Relaxed crystal structures

NbCo2 (Fd-3m), relaxed in LDA:
{"group": "Fd-3m", "origin": 2, "cell": {"a": 6.589}, "sites": [["Nb", "8a", 0.125, 0.125, 0.125], ["Co", "16d", 0.5, 0.5, 0.5]]}

NbGe2 (Fddd), relaxed in r2SCAN:
{"group": "Fddd", "origin": 1, "cell": {"a": 8.694, "b": 4.991, "c": 17.931}, "sites": [["Nb", "16g", 0, 0, 0.3111], ["Ge", "32h", 0.3276, 0.0049, 0.3129]]}
